Relaxed structures: Fm-3m Yb(111) on Fd-3m C(111)

3 cells of Yb(111) on 7 of C(111), with [1-21] along [2-31]; the film is strained by +1.6% and +1.6% in the plane and −0.5% along its normal. The learned potential PET-MAD placed the film on the substrate, for up to three pairs of terminations. DFT then relaxed up to 6 Å on each side of the interface, with the rest of the substrate held and the rest of the film rigid, and the same atoms of each slab alone.

The interface (C98H7Yb12), relaxed in r2SCAN+rVV10:
117
Lattice="-1.2582 6.5379 0 -5.0329 -4.3586 0 0 0 40.32" pbc="T T F"
H -5.031 -1.453 7.316
H -2.515 -1.453 7.316
H -3.773 0.726 7.316
H -1.257 0.726 7.316
H -5.031 2.905 7.316
H -2.515 2.905 7.316
H -1.257 5.085 7.316
C -5.032 -1.453 8.416
C -2.516 -1.453 8.416
C -3.774 0.726 8.416
C -1.258 0.726 8.416
C -5.032 2.905 8.416
C -2.516 2.905 8.416
C -1.258 5.085 8.416
C -5.032 -2.906 8.9
C -3.774 -0.727 8.9
C -1.258 -0.727 8.9
C -5.032 1.452 8.9
C -2.516 1.452 8.9
C -3.774 3.632 8.9
C -1.258 3.632 8.9
C -5.033 -2.906 10.443
C -3.775 -0.727 10.443
C -1.258 -0.727 10.443
C -5.033 1.453 10.443
C -2.516 1.453 10.443
C -3.775 3.632 10.443
C -1.258 3.632 10.443
C -3.774 -2.18 10.955
C -5.033 0 10.955
C -2.516 0 10.955
C -3.774 2.179 10.955
C -1.258 2.179 10.955
C -2.516 4.358 10.955
C -1.258 6.537 10.955
C -3.775 -2.179 12.492
C -5.033 0 12.492
C -2.517 0 12.492
C 0 0 12.492
C -3.775 2.179 12.492
C -1.258 2.179 12.492
C -2.517 4.359 12.492
C -5.033 -1.453 13.006
C -2.517 -1.453 13.006
C -3.775 0.726 13.006
C -1.258 0.726 13.006
C -5.033 2.906 13.006
C -2.517 2.906 13.006
C -1.258 5.085 13.006
C -5.033 -1.453 14.547
C -2.517 -1.453 14.547
C -3.775 0.726 14.547
C -1.258 0.726 14.547
C -5.033 2.906 14.547
C -2.517 2.906 14.547
C -1.258 5.085 14.547
C -5.033 -2.906 15.061
C -3.775 -0.726 15.061
C -1.258 -0.726 15.061
C -5.033 1.453 15.061
C -2.517 1.453 15.061
C -3.775 3.632 15.061
C -1.258 3.632 15.061
C -5.033 -2.906 16.602
C -3.775 -0.726 16.602
C -1.258 -0.726 16.602
C -5.033 1.453 16.602
C -2.517 1.453 16.602
C -3.775 3.632 16.602
C -1.258 3.632 16.602
C -3.775 -2.179 17.116
C -5.033 0 17.116
C -2.517 0 17.116
C 0 0 17.116
C -3.775 2.179 17.116
C -1.258 2.179 17.116
C -2.517 4.359 17.116
C -3.774 -2.178 18.668
C -5.029 0.001 18.663
C -2.516 0.004 18.665
C -3.778 2.179 18.661
C -1.259 2.179 18.669
C -2.522 4.355 18.66
C -1.258 6.533 18.668
C -1.257 5.077 19.146
C -5.032 -1.454 19.169
C -2.521 -1.447 19.157
C -3.771 0.731 19.165
C -1.259 0.729 19.165
C -5.031 2.906 19.168
C -2.522 2.897 19.16
C -2.522 -1.447 20.75
C -1.254 5.078 20.736
C -5.026 -1.457 20.763
C -3.779 0.724 20.755
C -1.253 0.734 20.77
C -5.037 2.911 20.767
C -2.518 2.907 20.753
C -1.237 -0.737 21.101
C -3.774 -0.718 21.248
C -5.046 1.437 21.183
C -2.522 1.457 21.247
C -1.272 3.636 21.156
C -3.768 3.657 21.193
C -5.03 -2.914 21.255
Yb -2.012 -0.274 23.113
Yb -4.207 2.415 23.121
Yb -5.388 -1.272 23.182
Yb -5.145 -3.404 26.18
Yb -3.879 0.234 26.201
Yb -2.645 3.883 26.16
Yb -3.466 -1.963 29.113
Yb -5.982 0.943 29.113
Yb -2.208 1.669 29.113
Yb -5.572 -1.233 32.259
Yb -1.797 -0.506 32.259
Yb -4.314 2.4 32.259

The strained slab of Fm-3m Yb(111) alone (Yb12), relaxed in r2SCAN+rVV10:
12
Lattice="-1.2582 6.5379 0 -5.0329 -4.3586 0 0 0 23.04" pbc="T T F"
Yb -5.435 -1.335 7.291
Yb -1.66 -0.609 7.291
Yb -4.177 2.297 7.291
Yb -5.03 -3.512 10.18
Yb -3.772 0.12 10.18
Yb -2.514 3.753 10.18
Yb -3.347 -2.065 13.125
Yb -5.863 0.84 13.125
Yb -2.089 1.567 13.125
Yb -5.453 -1.335 16.271
Yb -1.678 -0.609 16.271
Yb -4.195 2.297 16.271
